Relaxed structures: amorphous C47B36N17 at 2.711 g/cm³

A learned potential made each cell by melting and quenching, and DFT then relaxed it at 0 K.

A cell of the glass, at a fixed density (B35C46N17), relaxed in r2SCAN+rVV10:
98
Lattice="8.9463 0 0 0 8.9463 0 0 0 8.9463" pbc="T T T"
N 2.64 2.145 0.096
C 5.862 4.545 0.115
C 1.208 5.463 0.19
B 0.236 6.684 0.162
B 7.391 6.854 0.172
C 4.402 7.736 0.335
C 5.311 2.323 0.41
B 3.2 6.829 0.489
B 6.486 0.226 0.707
C 5.116 0.94 0.821
C 6.332 5.782 0.82
C 4.022 0.09 1.005
C 3.205 4.745 1.028
C 5.329 3.626 1.241
B 2.05 1.65 1.294
B 0.182 3.266 1.279
B 5.305 6.843 1.26
N 8.386 7.06 1.335
C 7.719 3.806 1.533
C 1.909 5.379 1.559
C 2.725 0.312 1.682
C 4.066 4.035 1.793
N 7.203 0.326 1.904
N 0.829 2.158 1.862
C 2.484 6.838 1.898
C 7.119 5.142 1.954
C 1.889 8.242 2.154
B 8.217 8.235 2.216
C 6.468 3.78 2.321
B 8.063 6.227 2.627
C 5.047 7.087 2.716
C 0.651 8.659 2.928
B 1.409 4.885 2.979
B 6.864 1.108 3.091
B 0.443 1.372 3.136
B 3.556 7.034 3.056
B 3.848 4.224 3.25
C 0.322 5.81 3.537
C 7.37 7.441 3.571
N 7.994 1.648 3.731
C 5.968 7.271 3.683
B 6.091 3.887 3.827
C 5.513 0.792 3.903
C 2.451 4.203 3.869
N 4.881 4.572 4.115
N 1.443 1.642 4.225
B 2.406 2.63 4.228
B 4.042 0.918 4.343
C 0.473 8.117 4.394
C 0.818 6.641 4.584
C 3.27 7.302 4.572
C 7.974 7.986 4.721
N 3.653 2.203 4.886
N 3.138 8.761 4.935
B 1.638 0.416 5.045
B 7.746 2.288 4.976
N 6.735 3.329 4.991
C 5.685 0.135 5.147
C 5.638 7.528 5.087
N 2.733 4.948 5.231
B 4.375 5.112 5.409
B 2.184 6.387 5.357
C 4.41 6.786 5.475
B 8.831 5.624 5.617
N 0.462 4.346 5.936
B 1.854 4.101 6.005
B 7.016 7.477 6.007
B 6.021 3.371 6.237
B 3.476 2.256 6.299
N 7.779 6.192 6.442
B 3.648 8.829 6.418
C 1.12 0.259 6.462
C 8.111 2.024 6.521
N 5.045 4.364 6.593
B 5.752 0.728 6.662
N 2.393 3.083 6.84
B 8.663 3.494 6.833
C 3.919 7.304 6.78
C 8.858 0.826 7.033
C 2.431 6.878 6.989
C 4.147 1.139 7.122
C 6.621 2.034 7.09
C 1.498 8.021 7.267
N 6.263 8.253 7.316
B 7.991 5.775 7.817
B 4.924 7.71 7.809
N 8.322 4.268 8.038
B 4.806 4.714 7.956
C 8.473 8.877 8.028
B 1.914 3.029 8.185
C 2.384 5.978 8.23
C 0.586 7.9 8.252
C 6.484 2.48 8.454
C 7.142 8.377 8.485
B 3.966 1.623 8.589
C 3.473 5.151 8.614
C 0.73 3.996 8.843
B 7.248 3.685 8.941

A cell of the glass, at a fixed density (B35C46N17), relaxed in r2SCAN+rVV10:
98
Lattice="8.9463 0 0 0 8.9463 0 0 0 8.9463" pbc="T T T"
C 3.258 3.963 0.029
C 1.059 8.66 0.085
C 5.099 0.295 0.245
C 5.136 1.773 0.212
C 6.351 3.887 0.175
N 8.791 3.159 0.35
C 6.341 2.386 0.483
B 7.855 1.83 0.639
N 3.244 7.293 0.708
B 6.395 8.594 0.723
B 3.751 8.632 0.968
C 2.202 1.544 1.255
B 1.935 6.425 1.429
B 7.289 7.226 1.407
B 5.787 3.51 1.593
B 0.57 3.591 1.556
C 3.053 3.994 1.603
B 0.532 8.628 1.599
C 3.029 0.651 1.898
C 8.332 0.878 1.878
C 1.877 2.84 1.939
C 7.27 8.713 2.059
C 2.752 5.37 2.192
C 4.337 3.636 2.308
C 0.794 7.187 2.325
B 8.604 6.039 2.407
N 0.163 4.614 2.521
C 6.997 6.293 2.644
B 6.198 5.001 2.891
C 6.645 3.519 2.954
B 3.862 1.036 3.159
N 8.386 1.659 3.223
C 3.626 5.742 3.195
C 4.309 2.487 3.262
N 1.804 2.493 3.378
B 7.985 3.113 3.429
C 4.722 4.846 3.356
C 6.976 8.566 3.451
B 5.707 2.606 3.743
B 0.841 1.519 3.759
B 1.173 7.024 3.83
C 6.766 7.257 3.804
B 0.477 4.57 4.012
B 3.01 2.675 4.113
N 3.734 6.71 4.224
B 7.447 0.865 4.324
N 4.168 0.24 4.378
B 3.242 8.057 4.434
N 1.149 5.733 4.575
C 0.85 0.34 4.748
N 8.605 3.659 4.709
N 6.143 1.729 4.794
C 1.734 8.118 4.84
C 5.025 4.743 4.923
B 5.259 0.629 5.247
C 6.486 6.852 5.152
C 8.536 0.194 5.269
N 2.991 3.118 5.431
B 4.379 6.166 5.478
C 6.117 5.567 5.592
B 4.267 3.737 5.822
C 1.662 5.887 5.828
B 6.032 2.59 6.135
B 8.568 3.074 6.064
C 1.665 7.37 6.204
C 8.235 8.06 6.185
B 1.912 3.446 6.304
C 6.799 7.78 6.379
C 5.954 0.212 6.644
N 7.329 2.643 6.649
N 1.96 4.906 6.67
N 0.78 2.738 6.821
C 0.255 7.334 6.833
C 3.978 6.769 6.909
C 4.885 3.235 7.1
B 7.158 1.308 7.182
B 6.549 5.433 7.202
C 2.789 7.68 7.166
C 3.423 0.105 7.428
C 6.453 6.973 7.627
N 8.066 5.115 7.742
C 4.894 8.788 7.72
C 5.02 7.291 7.813
C 5.505 4.397 7.94
B 0.111 6.105 7.882
C 2.912 1.233 7.997
N 8.189 1.054 8.167
B 0.509 2.103 8.171
B 2.298 5.007 8.161
B 3.919 2.499 8.301
B 8.564 8.56 8.402
C 4.29 4.995 8.623
B 2.078 7.509 8.637
B 7.809 4.124 8.729
C 1.647 1.179 8.808
N 1.41 6.036 8.806
C 7.242 7.574 8.821
B 4.231 6.472 8.891

A cell of the glass, at a fixed density (B37C48N17), relaxed in r2SCAN+rVV10:
102
Lattice="9.0612 0 0 0 9.0612 0 0 0 9.0612" pbc="T T T"
C 6.358 2.041 0.009
N 3.685 5.704 0.035
C 4.42 6.815 0.002
C 2.435 2.196 0.058
C 5.138 0.005 0.192
B 0.037 8.738 0.153
C 0.063 2.684 0.415
B 4.482 3.548 0.372
C 3.965 8.078 0.549
N 1.524 8.796 0.477
C 1.469 3.005 0.581
C 3.756 2.212 0.744
C 6.773 3.118 0.788
C 6.336 5.25 0.836
B 1.256 5.495 0.915
C 8.115 3.391 1.088
B 6.44 0.14 1.238
B 8.207 6.952 1.204
C 5.659 4.009 1.293
B 3.247 5.146 1.333
C 1.913 4.176 1.429
C 7.99 8.643 1.381
B 1.579 7.858 1.696
C 7.208 5.774 1.816
N 0.715 6.628 1.787
B 2.43 0.327 1.947
C 3.162 7.97 1.872
B 8.251 4.536 2.106
C 3.487 1.637 2.16
N 5.967 0.984 2.363
B 8.777 0.327 2.526
C 4.698 1.103 2.848
C 1.935 3.587 2.751
C 3.833 5.716 2.766
N 1.152 8.985 2.756
B 5.505 3.891 2.947
C 2.804 2.585 3.128
C 3.615 7.15 3.061
B 6.965 6.302 3.241
B 0.56 6.294 3.311
N 8.277 1.355 3.394
B 6.829 1.61 3.436
C 9.009 4.792 3.436
C 4.606 4.949 3.645
B 4.828 7.864 3.631
N 6.406 3.038 3.703
N 6.175 7.474 3.687
C 1.15 4.04 3.844
C 8.129 5.81 4.088
B 1.493 8.766 4.187
B 4.77 0.64 4.318
B 2.775 7.616 4.46
B 8.923 1.855 4.586
C 2.736 2.507 4.563
C 1.392 6.902 4.58
B 6.752 8.285 4.731
N 6.252 0.64 4.789
B 6.98 3.565 4.905
C 1.793 3.522 5.015
C 0.821 0.705 5.147
B 4.804 5.165 5.2
B 8.38 6.584 5.338
B 3.924 8.668 5.292
B 3.318 1.442 5.44
N 8.242 2.96 5.374
N 7.608 7.73 5.682
C 6.172 4.578 5.811
C 0.738 6.706 5.789
B 6.31 1.158 6.148
C 8.908 3.754 6.328
C 1.256 3.911 6.338
C 3.912 5.81 6.328
B 3.183 7.241 6.263
C 0.321 0.597 6.415
N 5.479 2.238 6.477
N 4.712 8.22 6.462
B 5.437 3.565 6.835
B 4.882 6.856 6.806
B 8.092 8.549 6.825
N 3.183 1.487 6.881
C 6.824 4.977 7.045
C 8.172 4.596 7.178
B 0.994 7.336 7.157
C 6.926 0.387 7.345
N 2.343 7.749 7.381
C 0.616 1.388 7.488
B 4.411 1.995 7.51
C 1.89 4.576 7.466
B 3.467 4.878 7.611
B 2.084 1.666 7.74
N 4.416 3.692 7.898
B 5.668 8.545 7.856
C 8.815 7.758 8.013
C 8.811 5.384 8.157
N 5.503 6.959 8.151
C 7.337 1.389 8.329
C 1.089 5.256 8.432
B 6.582 5.91 8.381
C 8.716 1.724 8.499
C 8.066 6.554 8.663
B 2.589 8.279 8.657
C 4.894 1.504 8.96

A cell of the glass, at a fixed density (B35C46N17), relaxed in r2SCAN+rVV10:
98
Lattice="8.9463 0 0 0 8.9463 0 0 0 8.9463" pbc="T T T"
B 2.171 1.188 0.146
B 6.827 1.705 0.088
C 8.513 8.277 0.084
C 0.664 1.458 0.245
C 7.203 7.888 0.208
N 7.555 5.173 0.39
N 0.655 3.874 0.466
B 0.039 5.155 0.473
B 2.064 4.039 0.644
B 2.371 5.905 0.709
B 8.905 2.697 0.793
C 0.096 0.293 0.941
N 5.794 1.047 0.883
C 3.321 1.721 1.01
N 0.925 6.186 1.018
N 4.77 7.58 0.991
N 7.476 2.493 1.095
B 4.908 5.726 1.196
B 6.071 8.392 1.22
C 2.832 3.059 1.683
B 7.184 5.278 1.781
C 3.484 5.706 1.826
B 6.446 1.9 2.002
C 3.227 0.575 2.076
N 5.84 5.081 2.148
B 3.793 8.099 2.07
C 8.94 0.196 2.327
B 0.508 6.198 2.389
B 3.35 4.325 2.491
N 8.234 5.555 2.676
C 6.631 8.181 2.689
C 1.99 2.543 2.82
C 3.679 6.763 2.963
C 7.92 8.59 3.08
C 2.39 1.214 3.164
B 1.209 0.227 3.25
N 6.245 1.986 3.399
C 5.463 4.98 3.567
C 1.001 3.237 3.673
C 6.224 7.308 3.683
C 4.991 6.485 3.834
C 1.203 6.592 3.767
C 8.691 2.555 3.943
B 7.223 3.018 3.912
C 2.778 4.782 4.045
C 2.657 6.279 3.967
B 7.972 5.518 4.111
B 4.103 4.036 4.18
C 1.407 4.379 4.296
C 0.989 8.008 4.307
C 6.72 4.432 4.359
B 3.194 1.47 4.529
C 8.343 8.227 4.509
B 5.414 1.731 4.58
C 7.279 7.023 4.621
C 0.52 5.522 4.797
C 4.17 2.634 4.923
B 2.305 8.131 5.209
B 8.597 1.879 5.282
C 4.502 6.685 5.252
C 3.074 6.808 5.33
N 3.087 0.391 5.572
C 8.267 0.339 5.681
N 5.622 0.743 5.727
B 6.751 4.863 5.833
C 6.766 6.438 5.88
B 6.937 0.765 6.347
C 0.806 5.936 6.292
C 5.353 6.558 6.262
B 4.439 0.271 6.386
B 3.711 2.705 6.543
N 0.031 2.692 6.574
B 1.345 3.4 6.636
B 2.385 6.206 6.581
B 2.019 0.897 6.685
N 2.301 2.387 6.702
C 0.437 0.286 6.785
B 7.61 2.957 7.03
C 1.654 4.852 6.959
C 8.895 6.828 7.037
C 7.542 6.88 6.969
N 6.918 4.163 7.089
B 8.933 1.484 7.676
N 7.292 1.591 7.65
B 5.321 6.661 7.811
C 0.433 7.958 7.827
C 4.471 2.933 7.911
C 4.112 0.095 7.956
N 2.61 0.249 8.004
B 2.791 5.102 8.05
C 4.19 4.284 8.123
C 6.752 7.205 8.053
B 1.94 7.88 8.135
C 2.937 6.787 8.317
B 6.601 4.773 8.4
C 4.295 7.581 8.518
N 5.2 5.187 8.694
B 4.574 1.469 8.94

A cell of the glass, at a fixed density (B37C48N17), relaxed in r2SCAN+rVV10:
102
Lattice="9.0612 0 0 0 9.0612 0 0 0 9.0612" pbc="T T T"
B 1.356 0.61 0.14
B 0.022 2.653 0.147
C 4.463 6.173 0.055
B 4.109 9.001 0.127
N 2.728 0.717 0.225
B 3.551 1.853 0.195
B 2.423 3.89 0.253
B 7.641 5.073 0.447
B 1.466 6.248 0.366
B 7.351 7.508 0.727
C 7.855 8.975 0.772
N 3.331 3.028 0.882
N 1.959 5.036 0.99
C 6.059 4.765 1.062
B 0.385 8.696 1.136
N 4.687 8.302 1.301
C 4.625 6.851 1.377
C 1.233 7.388 1.445
N 0.415 2.379 1.512
B 6.966 0.706 1.787
B 1.019 1.111 1.898
C 8.222 5.529 1.895
B 6.65 3.621 1.969
C 5.868 6.038 1.966
B 2.824 5.135 2.078
C 7.253 6.733 2.108
C 6.249 2.129 2.186
B 3.77 2.9 2.249
B 0.502 6.165 2.228
C 2.405 7.611 2.34
C 3.416 6.504 2.377
B 4.759 0.016 2.627
C 4.798 1.691 2.6
B 9.056 3.115 2.628
C 7.94 4.253 2.711
N 3.289 4.054 2.925
N 6.456 8.848 2.911
C 7.37 7.77 3.143
C 1.617 0.705 3.266
C 2.521 8.631 3.256
B 5.478 5.848 3.423
C 5.733 1.971 3.745
C 0.936 5.98 3.701
C 4.021 6.127 3.695
B 6.604 0.761 3.989
C 0.27 2.487 4.001
C 3.838 8.64 4.041
C 3.434 4.767 4.195
C 8.303 8.131 4.197
C 7.932 4.325 4.255
C 1.058 1.372 4.372
B 1.964 5.159 4.53
B 0.6 7.257 4.509
N 6.192 6.02 4.625
B 0.172 5.076 4.727
C 4.09 7.242 4.658
C 7.749 0.263 4.798
C 8.345 3.066 4.778
C 5.33 2.748 4.959
B 7.073 5.119 5.199
C 3.848 0.388 5.403
B 5.453 6.937 5.407
B 3.972 1.906 5.475
B 3.98 3.958 5.451
N 1.188 4.872 5.742
N 1.473 7.39 5.742
C 0.732 0.912 5.807
B 3.08 7.251 5.83
C 8.226 1.075 5.905
C 7.726 2.532 5.948
N 3.076 2.838 5.924
C 6.229 2.725 5.995
B 0.771 8.503 6.35
C 3.563 8.592 6.471
N 7.264 5.061 6.619
B 1.652 6.044 6.627
N 6.047 7.237 6.67
C 4.206 4.78 6.765
B 2.022 2.917 6.876
C 3.441 6.002 6.927
B 7.684 0.236 7.045
C 1.032 1.765 6.959
B 7.541 3.691 7.296
B 6.819 6.231 7.317
C 8.725 8.213 7.348
B 5.478 8.372 7.336
C 5.931 3.024 7.442
N 6.298 0.48 7.475
C 4.994 4.203 7.78
C 3.984 8.226 7.85
C 5.721 1.64 7.996
N 1.919 3.758 8.029
C 0.869 6.021 8.005
B 8.708 6.873 7.971
B 0.638 4.5 8.141
C 3.832 6.772 8.053
C 0.43 1.539 8.2
B 8.79 0.184 8.582
C 8.368 3.897 8.654
N 7.451 6.456 8.703
N 4.804 1.338 8.854
C 5.095 4.908 9.016
